Relaxed structures: BaReO3

The amount of Bi in BaReO3 was varied, by putting it in place of one Re atom in cells of 35 and 20 atoms. In each cell the atoms and the lattice relaxed.

BaReO3 (Pm-3m), relaxed in AM05 (Quantum ESPRESSO):
{"group": "Pm-3m", "cell": {"a": 4.007}, "sites": [["Ba", "1a", 0, 0, 0], ["O", "3c", 0, 0.5, 0.5], ["Re", "1b", 0.5, 0.5, 0.5]]}

BaReO3 (Pm-3m), relaxed in LAK (VASP):
{"group": "Pm-3m", "cell": {"a": 4.072}, "sites": [["Ba", "1a", 0, 0, 0], ["O", "3c", 0, 0.5, 0.5], ["Re", "1b", 0.5, 0.5, 0.5]]}

Bi substituting for Re in BaReO3 (Pm-3m), 14.3% Bi, relaxed in r2SCAN (VASP):
{"group": "R-3", "cell": {"a": 15.303, "c": 7.099}, "sites": [["Ba", "3a", 0, 0, 0], ["Ba", "18f", 0.0466, 0.2374, 0.663], ["Bi", "3b", 0, 0, 0.5], ["O", "9e", 0, 0.5, 0], ["O", "18f", 0.0256, 0.6227, 0.3491], ["O", "18f", 0.0259, 0.1294, 0.3137], ["O", "18f", 0.0732, 0.8541, 0.0016], ["Re", "18f", 0.0487, 0.2434, 0.1538]]}

Bi substituting for Re in BaReO3 (Pm-3m), 14.3% Bi, relaxed in PBE (VASP):
{"group": "R-3", "cell": {"a": 15.39, "c": 7.141}, "sites": [["Ba", "3a", 0, 0, 0], ["Ba", "18f", 0.0466, 0.2377, 0.6634], ["Bi", "3b", 0, 0, 0.5], ["O", "9e", 0, 0.5, 0], ["O", "18f", 0.0256, 0.6229, 0.3493], ["O", "18f", 0.026, 0.1295, 0.3135], ["O", "18f", 0.0728, 0.8537, 0.0014], ["Re", "18f", 0.0489, 0.2435, 0.1538]]}

Bi substituting for Re in BaReO3 (Pm-3m), 25% Bi, relaxed in r2SCAN (VASP):
{"group": "Im-3m", "cell": {"a": 8.304}, "sites": [["Ba", "8c", 0.25, 0.25, 0.25], ["Bi", "2a", 0, 0, 0], ["O", "12d", 0, 0.25, 0.5], ["O", "12e", 0, 0, 0.2685], ["Re", "6b", 0, 0, 0.5]]}

Bi substituting for Re in BaReO3 (Pm-3m), 25% Bi, relaxed in PBE (VASP):
{"group": "Im-3m", "cell": {"a": 8.354}, "sites": [["Ba", "8c", 0.25, 0.25, 0.25], ["Bi", "2a", 0, 0, 0], ["O", "12d", 0, 0.25, 0.5], ["O", "12e", 0, 0, 0.2683], ["Re", "6b", 0, 0, 0.5]]}

Bi substituting for Re in BaReO3 (Pm-3m), 25% Bi, relaxed in AM05 (Quantum ESPRESSO):
{"group": "Im-3m", "cell": {"a": 8.264}, "sites": [["Ba", "8c", 0.25, 0.25, 0.25], ["Bi", "2a", 0, 0, 0], ["O", "12d", 0, 0.25, 0.5], ["O", "12e", 0, 0, 0.2687], ["Re", "6b", 0, 0, 0.5]]}

Bi substituting for Re in BaReO3 (Pm-3m), 25% Bi, relaxed in LAK (VASP):
{"group": "Im-3m", "cell": {"a": 8.39}, "sites": [["Ba", "8c", 0.25, 0.25, 0.25], ["Bi", "2a", 0, 0, 0], ["O", "12d", 0, 0.25, 0.5], ["O", "12e", 0, 0, 0.2697], ["Re", "6b", 0, 0, 0.5]]}
